Relaxed structures from a DFT study of C at the coincidence interface of Rh(111) with N-terminated WC-type TaN(0001)

They can include metastable forms and reference structures, such as a clean host or a free molecule. Learned potentials proposed many of the starting structures, and made any amorphous part.

A periodic cell (CN52Rh96Ta39), relaxed in r2SCAN with the first 42 atoms held:
188
Lattice="10.7495 0 0 -5.3747 9.3093 0 -5.3747 3.1031 22.7178" pbc="T T T"
Ta 5.364 3.093 19.242
Ta -2.479 3.802 19.221
Ta 3.282 5.258 19.212
Ta -4.564 5.951 19.209
Ta -1.654 6.655 19.212
Ta 1.223 7.398 19.221
Ta -6.622 8.13 19.209
Ta -3.706 8.823 19.209
Ta -0.821 9.541 19.242
Ta -8.687 10.27 19.242
Ta -5.771 10.991 19.212
Ta -2.888 11.704 19.221
Ta 0.41 4.532 19.253
N -2.947 5.473 20.343
N 2.905 6.968 20.343
N -4.964 7.635 20.312
N -4.101 10.463 20.343
N -0.821 3.292 20.441
N 2.099 4.085 20.441
N -5.826 4.811 20.35
N -0.047 6.218 20.441
N -2.087 8.3 20.35
N 0.832 9.041 20.45
N -6.979 9.793 20.35
N -1.27 11.221 20.45
N -9.081 11.952 20.45
Rh 0.444 7.637 22.11
Rh -7.671 12.317 22.11
Rh -2.291 12.259 22.11
Rh 1.814 5.198 22.228
Rh -6.22 5.251 22.236
Rh -3.533 5.37 22.234
Rh -0.868 5.414 22.228
Rh -7.641 7.527 22.234
Rh -2.272 7.739 22.236
Rh -9.038 9.901 22.182
Rh -6.401 9.914 22.236
Rh -3.719 10.006 22.234
Rh -0.965 10.03 22.182
Rh -10.265 12.283 22.182
Rh -5.089 12.293 22.228
Rh -4.964 7.635 22.28
Rh -3.605 8.405 1.65
Rh 0.445 1.429 1.681
Rh 3.117 1.447 1.667
Rh 5.784 1.431 1.685
Rh 8.492 1.416 1.678
Rh -0.922 3.742 1.696
Rh 7.131 3.732 1.669
Rh 1.76 3.775 1.697
Rh 4.442 3.784 1.679
Rh -2.297 6.055 1.684
Rh 0.391 6.08 1.698
Rh 3.08 6.115 1.685
Rh 5.769 6.074 1.651
Rh -0.957 8.401 1.678
Rh 1.73 8.422 1.668
Rh 4.439 8.431 1.65
Rh 4.438 0.664 3.849
Rh 7.126 0.656 3.85
Rh -4.965 7.637 3.847
Rh -0.937 0.648 3.852
Rh 1.752 0.651 3.857
Rh -2.285 2.98 3.866
Rh 0.41 2.977 3.871
Rh 3.104 2.985 3.865
Rh 5.788 2.985 3.854
Rh -3.63 5.313 3.862
Rh -0.945 5.31 3.871
Rh 1.759 5.316 3.873
Rh 4.45 5.312 3.856
Rh -2.285 7.643 3.851
Rh 0.406 7.643 3.858
Rh 3.104 7.642 3.859
Rh -0.93 2.213 6.045
Rh 1.758 2.215 6.049
Rh 0.407 4.531 6.044
Rh 3.093 4.539 6.048
Rh -3.627 6.856 6.042
Rh -0.932 6.857 6.047
Rh 1.743 6.863 6.046
Rh 4.434 6.87 6.044
Rh -4.956 9.196 6.035
Rh -2.278 9.198 6.042
Rh 0.41 9.196 6.027
Rh 4.431 2.207 6.066
Rh 7.133 2.209 6.067
Rh -2.286 4.527 6.053
Rh 5.773 4.529 6.061
Rh 3.1 9.209 6.053
Rh 0.375 1.429 8.229
Rh 5.788 1.508 8.21
Rh 1.743 3.727 8.241
Rh -0.965 3.788 8.239
Rh -2.278 6.108 8.229
Rh 0.447 6.063 8.229
Rh 3.128 6.059 8.236
Rh 5.788 6.087 8.227
Rh -3.632 8.422 8.229
Rh -0.981 8.398 8.207
Rh 1.833 8.377 8.215
Rh 4.456 8.415 8.229
Rh 3.05 1.446 8.261
Rh 8.48 1.466 8.262
Rh 4.435 3.741 8.273
Rh 7.127 3.786 8.273
C 0.421 9.19 9.375
Rh 0.289 2.997 10.404
Rh 1.816 5.219 10.395
Rh 4.493 5.259 10.421
Rh -3.567 5.38 10.426
Rh -0.873 5.412 10.388
Rh -4.954 7.641 10.383
Rh -2.292 7.691 10.45
Rh -6.356 9.944 10.414
Rh -3.712 9.981 10.421
Rh 2.997 2.947 10.542
Rh 5.834 3.031 10.512
Rh -2.279 3.099 10.541
Rh 3.182 7.54 10.459
Rh -1.009 10.029 10.544
Rh 0.509 7.559 10.584
Rh 1.797 9.962 10.59
N 4.12 1.921 12.223
N 7.033 2.63 12.206
N -0.826 3.275 12.217
N 2.113 4.079 12.22
N -0.066 6.205 12.236
N 4.932 4.823 12.305
N -2.958 5.478 12.317
N 2.908 6.957 12.325
N -2.11 8.301 12.314
N 0.831 9.05 12.268
N -6.993 9.78 12.295
N -4.099 10.454 12.316
N -4.968 7.629 12.351
Ta 2.486 2.393 13.438
Ta 5.367 3.094 13.424
Ta -2.476 3.797 13.431
Ta 0.41 4.523 13.401
Ta 3.278 5.251 13.447
Ta 1.218 7.39 13.449
Ta -0.827 9.535 13.434
Ta 2.063 10.267 13.441
Ta -5.773 10.986 13.441
Ta -4.566 5.946 13.458
Ta -1.655 6.651 13.451
Ta -6.628 8.132 13.456
Ta -3.713 8.825 13.46
N -3.725 2.614 14.912
N -0.822 3.334 14.914
N 2.057 4.059 14.917
N 4.951 4.758 14.931
N -2.899 5.463 14.936
N -0.011 6.191 14.922
N 2.869 6.927 14.939
N -4.968 7.634 14.946
N -2.061 8.35 14.935
N 0.815 9.068 14.925
N -7.038 9.791 14.932
N -4.121 10.507 14.937
N -1.238 11.216 14.913
Ta 2.481 2.386 16.331
Ta 5.371 3.096 16.333
Ta -2.483 3.808 16.33
Ta 0.409 4.529 16.329
Ta 3.296 5.248 16.331
Ta -4.555 5.955 16.331
Ta -1.658 6.67 16.332
Ta 1.229 7.396 16.336
Ta -6.624 8.116 16.332
Ta -3.719 8.828 16.333
Ta -0.83 9.544 16.337
Ta 2.06 10.261 16.338
Ta -5.786 10.979 16.33
N -0.821 3.337 17.741
N 2.059 4.062 17.742
N 4.95 4.762 17.731
N -2.901 5.464 17.724
N -0.009 6.191 17.744
N 2.875 6.929 17.725
N -4.965 7.633 17.718
N -2.061 8.347 17.732
N -7.034 9.792 17.731
N -4.119 10.507 17.724
N -3.724 2.615 17.754
N 0.816 9.069 17.756
N -1.238 11.219 17.754

A periodic cell (CN52Rh96Ta39), relaxed in r2SCAN with the first 42 atoms held:
188
Lattice="10.7495 0 0 -5.3747 9.3093 0 -5.3747 3.1031 22.7178" pbc="T T T"
Ta 5.364 3.093 19.242
Ta -2.479 3.802 19.221
Ta 3.282 5.258 19.212
Ta -4.564 5.951 19.209
Ta -1.654 6.655 19.212
Ta 1.223 7.398 19.221
Ta -6.622 8.13 19.209
Ta -3.706 8.823 19.209
Ta -0.821 9.541 19.242
Ta -8.687 10.27 19.242
Ta -5.771 10.991 19.212
Ta -2.888 11.704 19.221
Ta 0.41 4.532 19.253
N -2.947 5.473 20.343
N 2.905 6.968 20.343
N -4.964 7.635 20.312
N -4.101 10.463 20.343
N -0.821 3.292 20.441
N 2.099 4.085 20.441
N -5.826 4.811 20.35
N -0.047 6.218 20.441
N -2.087 8.3 20.35
N 0.832 9.041 20.45
N -6.979 9.793 20.35
N -1.27 11.221 20.45
N -9.081 11.952 20.45
Rh 0.444 7.637 22.11
Rh -7.671 12.317 22.11
Rh -2.291 12.259 22.11
Rh 1.814 5.198 22.228
Rh -6.22 5.251 22.236
Rh -3.533 5.37 22.234
Rh -0.868 5.414 22.228
Rh -7.641 7.527 22.234
Rh -2.272 7.739 22.236
Rh -9.038 9.901 22.182
Rh -6.401 9.914 22.236
Rh -3.719 10.006 22.234
Rh -0.965 10.03 22.182
Rh -10.265 12.283 22.182
Rh -5.089 12.293 22.228
Rh -4.964 7.635 22.28
Rh 4.438 8.43 1.65
Rh 0.445 1.429 1.683
Rh 3.117 1.445 1.668
Rh 5.782 1.431 1.687
Rh 8.49 1.416 1.677
Rh -0.923 3.744 1.698
Rh 7.128 3.733 1.669
Rh 1.76 3.776 1.697
Rh 4.442 3.784 1.676
Rh -2.298 6.056 1.685
Rh 0.39 6.08 1.698
Rh 3.081 6.115 1.681
Rh 5.769 6.075 1.65
Rh -3.605 8.403 1.65
Rh -0.958 8.401 1.679
Rh 1.728 8.421 1.668
Rh -0.941 0.647 3.846
Rh -4.965 7.639 3.846
Rh 1.756 0.65 3.857
Rh 4.438 0.659 3.858
Rh 7.118 0.652 3.852
Rh -2.289 2.978 3.858
Rh 0.414 2.978 3.87
Rh 3.104 2.978 3.862
Rh 5.783 2.978 3.856
Rh -3.628 5.313 3.863
Rh -0.943 5.314 3.873
Rh 1.755 5.317 3.87
Rh 4.446 5.308 3.854
Rh -2.282 7.646 3.856
Rh 0.405 7.646 3.867
Rh 3.097 7.64 3.856
Rh -0.939 2.21 6.013
Rh -2.3 4.53 6.048
Rh 0.412 4.535 6.048
Rh 3.095 4.537 6.04
Rh -3.628 6.858 6.037
Rh 4.432 6.862 6.027
Rh -4.968 9.185 6.031
Rh 3.095 9.191 6.043
Rh 1.758 2.215 6.057
Rh 4.433 2.205 6.073
Rh 7.111 2.218 6.061
Rh 5.766 4.533 6.054
Rh -0.938 6.861 6.053
Rh 1.743 6.871 6.051
Rh -2.273 9.187 6.061
Rh 0.406 9.195 6.076
Rh 0.433 1.404 8.199
Rh 8.378 1.407 8.202
Rh 1.773 3.744 8.235
Rh -0.959 3.87 8.203
Rh -2.278 6.14 8.237
Rh 0.449 6.113 8.245
Rh 3.12 6.061 8.218
Rh 5.788 6.092 8.224
Rh -3.629 8.419 8.23
Rh 4.433 8.373 8.213
Rh 3.091 1.423 8.271
Rh 5.764 1.438 8.257
Rh 4.436 3.734 8.263
Rh 7.081 3.799 8.257
Rh -0.912 8.438 8.264
Rh 1.766 8.409 8.267
C -0.973 2.246 9.361
Rh 1.823 5.229 10.378
Rh 4.498 5.267 10.418
Rh -3.57 5.403 10.429
Rh -0.876 5.485 10.432
Rh 3.123 7.542 10.418
Rh -4.97 7.638 10.376
Rh -2.267 7.723 10.415
Rh -3.678 9.955 10.448
Rh 3.021 2.935 10.53
Rh 5.796 2.987 10.481
Rh 0.506 7.628 10.524
Rh -6.395 9.886 10.474
Rh 1.693 9.921 10.501
Rh -0.97 10.009 10.493
Rh -2.358 3.096 10.577
Rh 0.322 3.057 10.596
N 4.12 1.908 12.203
N 7.03 2.632 12.204
N 2.095 4.084 12.219
N -0.06 6.204 12.24
N 0.824 9.049 12.202
N -0.819 3.304 12.296
N 4.932 4.822 12.3
N -2.949 5.478 12.316
N 2.905 6.972 12.314
N -4.963 7.636 12.348
N -2.1 8.294 12.307
N -6.975 9.775 12.339
N -4.095 10.459 12.32
Ta 2.492 2.396 13.441
Ta 5.359 3.097 13.416
Ta -2.486 3.801 13.444
Ta 0.417 4.535 13.434
Ta 3.278 5.254 13.441
Ta 1.215 7.398 13.432
Ta -0.826 9.54 13.416
Ta 2.059 10.269 13.423
Ta -4.567 5.948 13.454
Ta -1.655 6.652 13.452
Ta -6.628 8.12 13.463
Ta -3.705 8.822 13.452
Ta -5.769 10.993 13.469
N -3.728 2.613 14.91
N -0.822 3.337 14.938
N 2.063 4.062 14.923
N 4.95 4.761 14.929
N -2.9 5.464 14.938
N -0.008 6.196 14.925
N 2.872 6.929 14.935
N -4.966 7.633 14.945
N -2.061 8.35 14.931
N 0.815 9.071 14.907
N -7.039 9.792 14.94
N -4.118 10.509 14.94
N -1.237 11.218 14.907
Ta 2.483 2.387 16.332
Ta 5.37 3.096 16.33
Ta -2.484 3.808 16.335
Ta 0.41 4.532 16.339
Ta 3.297 5.251 16.33
Ta -4.555 5.956 16.331
Ta -1.657 6.673 16.332
Ta 1.23 7.399 16.33
Ta -6.624 8.117 16.334
Ta -3.717 8.829 16.331
Ta -0.829 9.546 16.33
Ta 2.06 10.261 16.333
Ta -5.786 10.98 16.339
N -0.821 3.338 17.747
N 2.061 4.063 17.744
N 4.951 4.763 17.73
N -2.901 5.466 17.725
N -0.008 6.195 17.744
N 2.873 6.931 17.724
N -4.964 7.634 17.718
N -2.06 8.348 17.73
N -7.036 9.792 17.733
N -4.117 10.506 17.726
N -3.725 2.614 17.754
N 0.816 9.07 17.753
N -1.237 11.219 17.753

A periodic cell (CN52Rh96Ta39), relaxed in r2SCAN with the first 42 atoms held:
188
Lattice="10.7495 0 0 -5.3747 9.3093 0 -5.3747 3.1031 22.7178" pbc="T T T"
Ta 5.364 3.093 19.242
Ta -2.479 3.802 19.221
Ta 3.282 5.258 19.212
Ta -4.564 5.951 19.209
Ta -1.654 6.655 19.212
Ta 1.223 7.398 19.221
Ta -6.622 8.13 19.209
Ta -3.706 8.823 19.209
Ta -0.821 9.541 19.242
Ta -8.687 10.27 19.242
Ta -5.771 10.991 19.212
Ta -2.888 11.704 19.221
Ta 0.41 4.532 19.253
N -2.947 5.473 20.343
N 2.905 6.968 20.343
N -4.964 7.635 20.312
N -4.101 10.463 20.343
N -0.821 3.292 20.441
N 2.099 4.085 20.441
N -5.826 4.811 20.35
N -0.047 6.218 20.441
N -2.087 8.3 20.35
N 0.832 9.041 20.45
N -6.979 9.793 20.35
N -1.27 11.221 20.45
N -9.081 11.952 20.45
Rh 0.444 7.637 22.11
Rh -7.671 12.317 22.11
Rh -2.291 12.259 22.11
Rh 1.814 5.198 22.228
Rh -6.22 5.251 22.236
Rh -3.533 5.37 22.234
Rh -0.868 5.414 22.228
Rh -7.641 7.527 22.234
Rh -2.272 7.739 22.236
Rh -9.038 9.901 22.182
Rh -6.401 9.914 22.236
Rh -3.719 10.006 22.234
Rh -0.965 10.03 22.182
Rh -10.265 12.283 22.182
Rh -5.089 12.293 22.228
Rh -4.964 7.635 22.28
Rh 0.445 1.426 1.685
Rh 3.117 1.442 1.668
Rh 5.784 1.429 1.688
Rh 8.491 1.413 1.679
Rh -0.922 3.742 1.697
Rh 7.129 3.731 1.669
Rh 1.76 3.773 1.697
Rh 4.443 3.78 1.68
Rh -2.298 6.054 1.685
Rh 0.391 6.079 1.697
Rh 3.081 6.114 1.685
Rh 5.769 6.074 1.651
Rh -3.605 8.403 1.651
Rh -0.957 8.4 1.679
Rh 1.73 8.421 1.669
Rh 4.439 8.428 1.651
Rh -0.942 0.647 3.855
Rh 1.756 0.649 3.862
Rh 4.442 0.659 3.858
Rh 7.122 0.652 3.858
Rh -2.286 2.973 3.862
Rh 0.411 2.971 3.87
Rh 3.106 2.977 3.862
Rh 5.787 2.976 3.859
Rh -3.628 5.306 3.863
Rh -0.944 5.31 3.87
Rh 1.759 5.315 3.869
Rh 4.449 5.304 3.855
Rh -4.966 7.635 3.852
Rh -2.279 7.644 3.856
Rh 0.407 7.645 3.862
Rh 3.098 7.64 3.862
Rh -0.93 2.201 6.048
Rh 0.407 4.532 6.019
Rh 3.095 4.539 6.048
Rh -3.628 6.855 6.035
Rh -0.942 6.857 6.048
Rh 4.437 6.866 6.034
Rh -4.961 9.185 6.034
Rh 1.756 2.197 6.052
Rh 4.439 2.2 6.075
Rh 7.122 2.207 6.076
Rh -2.29 4.532 6.052
Rh 5.772 4.525 6.057
Rh 1.755 6.868 6.05
Rh -2.269 9.183 6.057
Rh 0.412 9.19 6.074
Rh 3.093 9.2 6.056
Rh 0.371 1.389 8.231
Rh 5.782 1.429 8.247
Rh -1.025 3.738 8.212
Rh 1.811 3.689 8.212
Rh -2.297 6.136 8.23
Rh 3.147 6.073 8.23
Rh 5.791 6.085 8.221
Rh 0.435 6.17 8.211
Rh -3.629 8.419 8.221
Rh 4.434 8.404 8.22
Rh 3.089 1.401 8.269
Rh 8.442 1.439 8.265
Rh 4.444 3.728 8.265
Rh 7.103 3.777 8.268
Rh -0.914 8.432 8.265
Rh 1.779 8.421 8.268
C 0.407 4.533 9.362
Rh 4.522 5.257 10.399
Rh -3.581 5.39 10.428
Rh -4.968 7.636 10.376
Rh 3.144 7.557 10.428
Rh -2.279 7.735 10.398
Rh -6.397 9.916 10.398
Rh -3.716 9.959 10.428
Rh 0.263 2.925 10.543
Rh 5.794 2.981 10.47
Rh 1.87 5.211 10.542
Rh -0.914 5.462 10.544
Rh -0.943 9.975 10.47
Rh 1.745 9.951 10.47
Rh 3.081 2.874 10.567
Rh -2.367 3.046 10.565
Rh 0.507 7.678 10.564
N 4.116 1.918 12.197
N 7.043 2.629 12.197
N 0.821 9.047 12.197
N -0.832 3.282 12.262
N 2.114 4.08 12.262
N 4.923 4.828 12.303
N -2.937 5.476 12.309
N -0.05 6.231 12.262
N 2.902 6.958 12.31
N -4.965 7.635 12.343
N -2.102 8.291 12.303
N -6.965 9.786 12.303
N -4.109 10.471 12.31
Ta 2.494 2.391 13.445
Ta 5.365 3.098 13.412
Ta -2.486 3.798 13.444
Ta 0.411 4.532 13.426
Ta -4.563 5.948 13.447
Ta 1.223 7.407 13.444
Ta -6.626 8.131 13.447
Ta -3.704 8.826 13.447
Ta -0.825 9.54 13.412
Ta 2.066 10.268 13.412
Ta 3.283 5.258 13.463
Ta -1.655 6.657 13.463
Ta -5.772 10.99 13.463
N -3.726 2.613 14.906
N -0.822 3.339 14.93
N 2.06 4.062 14.931
N 4.953 4.762 14.93
N -2.901 5.464 14.938
N -0.007 6.196 14.93
N 2.873 6.934 14.938
N -4.965 7.635 14.94
N -2.06 8.351 14.93
N 0.817 9.074 14.906
N -7.037 9.792 14.93
N -4.116 10.508 14.938
N -1.235 11.219 14.906
Ta 2.484 2.387 16.334
Ta 5.372 3.097 16.329
Ta -2.484 3.809 16.333
Ta 0.41 4.532 16.339
Ta 3.298 5.252 16.335
Ta -4.554 5.957 16.329
Ta -1.657 6.673 16.334
Ta 1.231 7.4 16.333
Ta -6.623 8.119 16.329
Ta -3.716 8.829 16.329
Ta -0.827 9.547 16.329
Ta 2.061 10.262 16.329
Ta -5.785 10.98 16.335
N -0.821 3.338 17.746
N 2.06 4.063 17.746
N 4.952 4.763 17.731
N -2.901 5.466 17.725
N -0.008 6.195 17.746
N 2.876 6.933 17.725
N -4.964 7.635 17.716
N -2.06 8.349 17.73
N -7.035 9.793 17.731
N -4.117 10.506 17.725
N -3.725 2.614 17.753
N 0.817 9.072 17.753
N -1.236 11.219 17.753

A periodic cell (CN52Rh96Ta39), relaxed in r2SCAN with the first 42 atoms held:
188
Lattice="10.7495 0 0 -5.3747 9.3093 0 -5.3747 3.1031 22.7178" pbc="T T T"
Ta 5.364 3.093 19.242
Ta -2.479 3.802 19.221
Ta 3.282 5.258 19.212
Ta -4.564 5.951 19.209
Ta -1.654 6.655 19.212
Ta 1.223 7.398 19.221
Ta -6.622 8.13 19.209
Ta -3.706 8.823 19.209
Ta -0.821 9.541 19.242
Ta -8.687 10.27 19.242
Ta -5.771 10.991 19.212
Ta -2.888 11.704 19.221
Ta 0.41 4.532 19.253
N -2.947 5.473 20.343
N 2.905 6.968 20.343
N -4.964 7.635 20.312
N -4.101 10.463 20.343
N -0.821 3.292 20.441
N 2.099 4.085 20.441
N -5.826 4.811 20.35
N -0.047 6.218 20.441
N -2.087 8.3 20.35
N 0.832 9.041 20.45
N -6.979 9.793 20.35
N -1.27 11.221 20.45
N -9.081 11.952 20.45
Rh 0.444 7.637 22.11
Rh -7.671 12.317 22.11
Rh -2.291 12.259 22.11
Rh 1.814 5.198 22.228
Rh -6.22 5.251 22.236
Rh -3.533 5.37 22.234
Rh -0.868 5.414 22.228
Rh -7.641 7.527 22.234
Rh -2.272 7.739 22.236
Rh -9.038 9.901 22.182
Rh -6.401 9.914 22.236
Rh -3.719 10.006 22.234
Rh -0.965 10.03 22.182
Rh -10.265 12.283 22.182
Rh -5.089 12.293 22.228
Rh -4.964 7.635 22.28
Rh 5.762 6.069 1.65
Rh -3.611 8.399 1.649
Rh 4.431 8.426 1.649
Rh 0.437 1.423 1.683
Rh 3.112 1.441 1.666
Rh 5.78 1.427 1.685
Rh 8.485 1.411 1.676
Rh -0.929 3.738 1.695
Rh 7.125 3.726 1.664
Rh 1.752 3.772 1.698
Rh 4.437 3.778 1.679
Rh -2.304 6.05 1.683
Rh 0.384 6.076 1.698
Rh 3.073 6.111 1.685
Rh -0.963 8.397 1.677
Rh 1.723 8.418 1.669
Rh 4.432 0.656 3.848
Rh -4.979 7.629 3.842
Rh -2.293 7.632 3.848
Rh -0.952 0.64 3.851
Rh 1.741 0.644 3.851
Rh 7.113 0.644 3.857
Rh -2.296 2.971 3.863
Rh 0.4 2.971 3.87
Rh 3.093 2.976 3.862
Rh 5.776 2.975 3.855
Rh -3.642 5.303 3.857
Rh -0.951 5.304 3.87
Rh 1.748 5.31 3.875
Rh 4.437 5.303 3.855
Rh 0.4 7.637 3.863
Rh 3.091 7.632 3.861
Rh -0.958 2.204 6.037
Rh 1.733 2.201 6.046
Rh -2.3 4.511 6.046
Rh 0.392 4.527 6.044
Rh -3.636 6.839 6.038
Rh -0.954 6.848 6.049
Rh 4.418 6.857 6.043
Rh -4.982 9.192 6.029
Rh -2.289 9.177 6.012
Rh 4.434 2.195 6.065
Rh 7.113 2.2 6.065
Rh 3.079 4.525 6.05
Rh 5.762 4.519 6.052
Rh 1.732 6.863 6.056
Rh 0.4 9.194 6.063
Rh 3.081 9.189 6.051
Rh 0.312 1.436 8.22
Rh 5.796 1.437 8.248
Rh 3.067 1.501 8.205
Rh 1.713 3.719 8.245
Rh -0.988 3.764 8.236
Rh 3.102 6.047 8.227
Rh -2.288 6.065 8.219
Rh 0.432 6.074 8.237
Rh 5.763 6.061 8.229
Rh -3.703 8.372 8.18
Rh -0.865 8.374 8.216
Rh 4.409 8.397 8.227
Rh 8.42 1.429 8.262
Rh 4.433 3.732 8.266
Rh 7.101 3.761 8.262
Rh 1.763 8.397 8.276
C -2.287 9.193 9.342
Rh 0.246 2.969 10.412
Rh 1.774 5.201 10.383
Rh 4.469 5.236 10.426
Rh -3.592 5.357 10.421
Rh -0.889 5.378 10.376
Rh 3.117 7.537 10.424
Rh -5.019 7.6 10.402
Rh -6.421 9.918 10.404
Rh -2.33 3.05 10.545
Rh 5.808 2.979 10.469
Rh -2.275 7.624 10.538
Rh 1.71 9.898 10.488
Rh -3.798 9.983 10.462
Rh 2.981 2.959 10.582
Rh 0.513 7.538 10.579
Rh -0.939 10.013 10.563
N 4.131 1.927 12.226
N 7.051 2.633 12.197
N -0.805 3.283 12.226
N 2.125 4.082 12.22
N -0.045 6.237 12.227
N 0.841 9.06 12.212
N 4.941 4.826 12.305
N -2.945 5.49 12.309
N 2.924 6.972 12.321
N -6.959 9.784 12.31
N -4.1 10.467 12.346
N -4.964 7.639 12.36
N -2.082 8.315 12.359
Ta 2.5 2.4 13.447
Ta 5.381 3.106 13.421
Ta -2.468 3.807 13.429
Ta 0.419 4.539 13.398
Ta 3.288 5.26 13.447
Ta 1.228 7.403 13.439
Ta -0.81 9.549 13.437
Ta 2.076 10.276 13.418
Ta -4.554 5.951 13.461
Ta -1.647 6.653 13.465
Ta -6.621 8.137 13.46
Ta -3.704 8.824 13.477
Ta -5.765 11 13.455
N -3.717 2.618 14.906
N -0.815 3.344 14.917
N 2.065 4.066 14.917
N 4.959 4.763 14.931
N -2.893 5.467 14.938
N -0.001 6.198 14.921
N 2.877 6.933 14.938
N -2.055 8.353 14.948
N 0.823 9.075 14.912
N -7.032 9.798 14.935
N -4.113 10.511 14.946
N -1.228 11.223 14.916
N -4.958 7.639 14.952
Ta 2.488 2.391 16.335
Ta 5.377 3.1 16.332
Ta -2.478 3.811 16.329
Ta 0.415 4.534 16.33
Ta 3.301 5.253 16.331
Ta -4.55 5.958 16.333
Ta -1.651 6.674 16.336
Ta 1.235 7.4 16.332
Ta -6.62 8.12 16.333
Ta -3.712 8.832 16.34
Ta -0.822 9.549 16.338
Ta 2.066 10.265 16.331
Ta -5.781 10.985 16.333
N -0.817 3.341 17.743
N 2.062 4.066 17.743
N 4.953 4.764 17.731
N -2.897 5.466 17.725
N -0.004 6.194 17.744
N 2.877 6.932 17.724
N -4.963 7.635 17.72
N -2.056 8.349 17.735
N -7.032 9.795 17.731
N -4.116 10.51 17.727
N -3.721 2.616 17.753
N 0.821 9.072 17.755
N -1.234 11.222 17.755
